Relaxed crystal structures

ScSi (Cmcm), relaxed in revTPSS:
{"group": "Cmcm", "cell": {"a": 3.962, "b": 9.853, "c": 3.647}, "sites": [["Sc", "4c", 0, 0.1389, 0.25], ["Si", "4c", 0, 0.419, 0.25]]}
